Relaxed structures from a DFT study of SiC adsorbed on Al/Sc-terminated Al3Sc(111)

They can include metastable forms and reference structures, such as a clean host or a free molecule. Learned potentials proposed many of the starting structures, and made any amorphous part.

A slab (Al48CSc16Si), relaxed in rev-vdW-DF2 with the first 32 atoms held:
66
Lattice="11.5808 0 0 -5.7904 10.0292 0 0 0 22.5" pbc="T T F"
Sc 0 0 6
Al 2.895 0 6
Sc 5.79 0 6
Al 8.686 0 6
Al -1.448 2.507 6
Al 1.448 2.507 6
Al 4.343 2.507 6
Al 7.238 2.507 6
Sc -2.895 5.015 6
Al 0 5.015 6
Sc 2.895 5.015 6
Al 5.79 5.015 6
Al -4.343 7.522 6
Al -1.448 7.522 6
Al 1.448 7.522 6
Al 4.343 7.522 6
Al 1.448 0.836 8.364
Al 4.343 0.836 8.364
Al 7.238 0.836 8.364
Al 10.133 0.836 8.364
Sc 0 3.343 8.364
Al 2.895 3.343 8.364
Sc 5.79 3.343 8.364
Al 8.686 3.343 8.364
Al -1.448 5.85 8.364
Al 1.448 5.85 8.364
Al 4.343 5.85 8.364
Al 7.238 5.85 8.364
Sc -2.895 8.358 8.364
Al 0 8.358 8.364
Sc 2.895 8.358 8.364
Al 5.79 8.358 8.364
Sc 2.894 1.677 10.723
Sc 8.686 1.669 10.748
Sc -0.018 6.682 10.704
Sc 5.782 6.697 10.748
Al 4.332 9.194 10.714
Al 0.004 1.688 10.766
Al 5.786 1.701 10.783
Al -1.426 4.169 10.756
Al 1.411 4.157 10.777
Al 4.36 4.17 10.777
Al 7.2 4.162 10.778
Al -2.899 6.715 10.759
Al 2.879 6.726 10.765
Al -4.333 9.198 10.762
Al -1.49 9.181 10.784
Al 1.463 9.17 10.762
Sc 2.882 5.015 13.074
Sc 8.681 5.014 13.057
Al 1.335 7.458 13.13
Sc -0.005 10.016 13.084
Al 8.626 0.111 13.17
Al -1.397 2.598 13.173
Al -0.01 4.977 13.248
Al 4.396 7.426 13.187
Al -4.24 7.526 13.159
Sc 5.731 9.998 13.159
Al 1.434 2.527 13.27
Al 4.344 2.517 13.277
Al 7.197 2.528 13.288
Al 5.776 4.971 13.284
Al -1.485 7.529 13.254
Al -2.89 10.005 13.263
C 4.152 9.098 14.259
Si 2.714 8.32 15.119

A slab (Al48CSc16Si), relaxed in rev-vdW-DF2 with the first 32 atoms held:
66
Lattice="11.5808 0 0 -5.7904 10.0292 0 0 0 22.5" pbc="T T F"
Sc 0 0 6
Al 2.895 0 6
Sc 5.79 0 6
Al 8.686 0 6
Al -1.448 2.507 6
Al 1.448 2.507 6
Al 4.343 2.507 6
Al 7.238 2.507 6
Sc -2.895 5.015 6
Al 0 5.015 6
Sc 2.895 5.015 6
Al 5.79 5.015 6
Al -4.343 7.522 6
Al -1.448 7.522 6
Al 1.448 7.522 6
Al 4.343 7.522 6
Al 1.448 0.836 8.364
Al 4.343 0.836 8.364
Al 7.238 0.836 8.364
Al 10.133 0.836 8.364
Sc 0 3.343 8.364
Al 2.895 3.343 8.364
Sc 5.79 3.343 8.364
Al 8.686 3.343 8.364
Al -1.448 5.85 8.364
Al 1.448 5.85 8.364
Al 4.343 5.85 8.364
Al 7.238 5.85 8.364
Sc -2.895 8.358 8.364
Al 0 8.358 8.364
Sc 2.895 8.358 8.364
Al 5.79 8.358 8.364
Al 5.769 1.639 10.688
Al 0.028 1.684 10.716
Sc 2.903 1.665 10.682
Al 7.258 4.213 10.686
Sc -0.001 6.686 10.741
Sc 5.8 6.683 10.683
Al 4.347 9.162 10.714
Al 4.4 4.146 10.798
Al -1.432 4.174 10.763
Al 1.418 4.169 10.771
Al -2.897 6.717 10.788
Al 2.889 6.716 10.772
Al -4.328 9.185 10.77
Al -1.473 9.18 10.79
Al 1.458 9.181 10.761
Sc 8.7 1.661 11.046
Al 6.735 2.806 12.943
Sc 2.869 5.028 13.041
Sc 11.513 0.038 13.082
Sc 5.82 0.061 13.099
Sc 8.647 4.967 13.094
Al 1.562 2.513 13.2
Al -1.089 2.747 13.215
Al 4.399 7.416 13.201
Al -4.318 7.531 13.246
Al 2.871 9.583 13.202
Al -2.889 10.007 13.246
Al 4.201 2.501 13.332
Al 0.002 5.11 13.332
Al 5.724 5.142 13.338
Al 1.36 7.466 13.332
Al -1.508 7.559 13.271
C 9.778 1.033 13.798
Si 8.293 1.856 14.507

A slab (Al48CSc16Si), relaxed in rev-vdW-DF2 with the first 32 atoms held:
66
Lattice="11.5808 0 0 -5.7904 10.0292 0 0 0 22.5" pbc="T T F"
Sc 0 0 6
Al 2.895 0 6
Sc 5.79 0 6
Al 8.686 0 6
Al -1.448 2.507 6
Al 1.448 2.507 6
Al 4.343 2.507 6
Al 7.238 2.507 6
Sc -2.895 5.015 6
Al 0 5.015 6
Sc 2.895 5.015 6
Al 5.79 5.015 6
Al -4.343 7.522 6
Al -1.448 7.522 6
Al 1.448 7.522 6
Al 4.343 7.522 6
Al 1.448 0.836 8.364
Al 4.343 0.836 8.364
Al 7.238 0.836 8.364
Al 10.133 0.836 8.364
Sc 0 3.343 8.364
Al 2.895 3.343 8.364
Sc 5.79 3.343 8.364
Al 8.686 3.343 8.364
Al -1.448 5.85 8.364
Al 1.448 5.85 8.364
Al 4.343 5.85 8.364
Al 7.238 5.85 8.364
Sc -2.895 8.358 8.364
Al 0 8.358 8.364
Sc 2.895 8.358 8.364
Al 5.79 8.358 8.364
Sc 2.896 1.682 10.745
Sc 8.693 1.667 10.703
Al 4.344 4.178 10.715
Sc -0.006 6.69 10.723
Sc 5.782 6.68 10.745
Al -0.005 1.702 10.763
Al 5.8 1.706 10.765
Al -1.415 4.167 10.772
Al 1.428 4.177 10.772
Al 7.213 4.153 10.765
Al -2.899 6.712 10.778
Al 2.887 6.705 10.772
Al -4.315 9.177 10.771
Al -1.472 9.183 10.778
Al 1.474 9.172 10.772
Al 4.313 9.183 10.763
Sc 0 0 13.055
Sc 5.808 -0.001 13.079
Al 7.36 2.439 13.137
Sc -2.885 5.001 13.078
Al 4.282 2.402 13.18
Al 1.345 2.503 13.178
Sc 2.956 4.98 13.157
Al 5.851 5.118 13.184
Al 4.296 7.614 13.18
Al 2.903 9.987 13.249
Al -1.407 2.523 13.25
Al -0.007 4.995 13.267
Al -4.305 7.543 13.3
Al -1.448 7.523 13.277
Al 1.461 7.539 13.267
Al -2.895 9.985 13.299
C 4.531 4.069 14.252
Si 5.937 3.248 15.129

A slab (Al48CSc16Si), relaxed in rev-vdW-DF2 with the first 32 atoms held:
66
Lattice="11.5808 0 0 -5.7904 10.0292 0 0 0 22.5" pbc="T T F"
Sc 0 0 6
Al 2.895 0 6
Sc 5.79 0 6
Al 8.686 0 6
Al -1.448 2.507 6
Al 1.448 2.507 6
Al 4.343 2.507 6
Al 7.238 2.507 6
Sc -2.895 5.015 6
Al 0 5.015 6
Sc 2.895 5.015 6
Al 5.79 5.015 6
Al -4.343 7.522 6
Al -1.448 7.522 6
Al 1.448 7.522 6
Al 4.343 7.522 6
Al 1.448 0.836 8.364
Al 4.343 0.836 8.364
Al 7.238 0.836 8.364
Al 10.133 0.836 8.364
Sc 0 3.343 8.364
Al 2.895 3.343 8.364
Sc 5.79 3.343 8.364
Al 8.686 3.343 8.364
Al -1.448 5.85 8.364
Al 1.448 5.85 8.364
Al 4.343 5.85 8.364
Al 7.238 5.85 8.364
Sc -2.895 8.358 8.364
Al 0 8.358 8.364
Sc 2.895 8.358 8.364
Al 5.79 8.358 8.364
Sc 2.894 1.673 10.725
Sc 8.69 1.673 10.707
Al 4.328 4.166 10.723
Al 7.251 4.166 10.744
Al -2.878 6.681 10.744
Sc 0.001 6.682 10.707
Al 2.87 6.705 10.744
Al -4.339 9.212 10.723
Al 4.313 9.205 10.745
Al -0.005 1.702 10.771
Al 5.787 1.717 10.784
Al -1.425 4.165 10.78
Al 1.418 4.168 10.771
Al -1.489 9.173 10.784
Al 1.483 9.173 10.783
Sc 5.773 6.696 10.89
Al 5.82 4.705 13.044
Al -4.059 7.651 13.043
Sc -2.868 4.998 13.11
Sc 2.918 5.026 13.065
Al 4.01 7.714 13.098
Sc 0.001 10.028 13.06
Sc 5.792 10.002 13.066
Al 2.915 0.029 13.294
Al 8.665 0.055 13.29
Al 7.287 2.435 13.275
Al -1.399 2.507 13.258
Al 1.429 2.517 13.259
Al 4.327 2.475 13.295
Al 0.023 4.972 13.257
Al -1.361 7.515 13.276
Al 1.389 7.512 13.292
C 5.692 6.744 13.468
Si 6.745 6.134 14.942

A slab (Al48CSc16Si), relaxed in rev-vdW-DF2 with the first 32 atoms held:
66
Lattice="11.5808 0 0 -5.7904 10.0292 0 0 0 22.5" pbc="T T F"
Sc 0 0 6
Al 2.895 0 6
Sc 5.79 0 6
Al 8.686 0 6
Al -1.448 2.507 6
Al 1.448 2.507 6
Al 4.343 2.507 6
Al 7.238 2.507 6
Sc -2.895 5.015 6
Al 0 5.015 6
Sc 2.895 5.015 6
Al 5.79 5.015 6
Al -4.343 7.522 6
Al -1.448 7.522 6
Al 1.448 7.522 6
Al 4.343 7.522 6
Al 1.448 0.836 8.364
Al 4.343 0.836 8.364
Al 7.238 0.836 8.364
Al 10.133 0.836 8.364
Sc 0 3.343 8.364
Al 2.895 3.343 8.364
Sc 5.79 3.343 8.364
Al 8.686 3.343 8.364
Al -1.448 5.85 8.364
Al 1.448 5.85 8.364
Al 4.343 5.85 8.364
Al 7.238 5.85 8.364
Sc -2.895 8.358 8.364
Al 0 8.358 8.364
Sc 2.895 8.358 8.364
Al 5.79 8.358 8.364
Al 0.017 1.636 10.694
Sc 2.887 1.668 10.677
Al 5.758 1.697 10.73
Al -1.484 4.216 10.678
Sc -0.018 6.681 10.691
Sc 5.789 6.679 10.736
Al 1.435 9.165 10.715
Al 1.383 4.149 10.797
Al 4.363 4.164 10.765
Al 7.209 4.169 10.768
Al -2.904 6.727 10.785
Al 2.889 6.713 10.775
Al -4.332 9.185 10.792
Al -1.474 9.186 10.778
Al 4.333 9.182 10.752
Sc 8.669 1.66 11.042
Al -0.966 2.849 12.947
Sc 2.911 5.022 13.038
Sc 5.855 0.042 13.089
Sc 11.517 0.066 13.114
Sc -2.871 4.993 13.079
Al 4.241 2.527 13.201
Al 6.906 2.733 13.239
Al 1.384 7.412 13.203
Al -1.496 7.54 13.246
Al 2.895 9.546 13.161
Al -2.923 10.008 13.244
Al 1.586 2.478 13.303
Al 5.781 5.086 13.326
Al 4.434 7.444 13.32
Al -4.305 7.565 13.267
Al 0.042 5.166 13.378
C 7.607 1.013 13.815
Si 9.188 1.676 14.474
